Relaxed structures from a DFT study of gaseous WCl3(NH2); name: amidotrichlorotungsten

They can include metastable forms and fragments. An ion may have rearranged or come apart. Learned potentials proposed many of the starting structures.

The neutral form of WCl3(NH2) (3 Cl, 2 H, 1 N and 1 W atoms, triplet), relaxed in ωB97X-D3(BJ):
7
pbc="F F F"
W -0.369 0.343 0.474
Cl 0.737 1.669 1.943
Cl -0.589 -1.694 1.461
Cl -2.456 1.023 -0.086
N 0.686 -0.305 -0.983
H 1.06 0.246 -1.744
H 0.931 -1.283 -1.066

The cation of WCl3(NH2) (3 Cl, 2 H, 1 N and 1 W atoms, charge +1, doublet), relaxed in ωB97X-D3(BJ):
7
pbc="F F F"
W -0.387 0.189 0.554
Cl 0.828 1.584 1.734
Cl -0.716 -1.673 1.654
Cl -2.285 0.96 -0.23
N 0.642 -0.261 -0.934
H 0.924 0.398 -1.658
H 0.994 -1.197 -1.121

The anion of WCl3(NH2) (3 Cl, 2 H, 1 N and 1 W atoms, charge -1, quartet), relaxed in ωB97X-D3(BJ):
7
pbc="F F F"
W -0.401 0.112 0.614
Cl 0.678 2.221 1.032
Cl -1.112 -2.186 0.667
Cl -2.588 0.984 0.803
N 0.939 -0.32 -0.729
H 1.558 0.371 -1.129
H 0.927 -1.181 -1.258
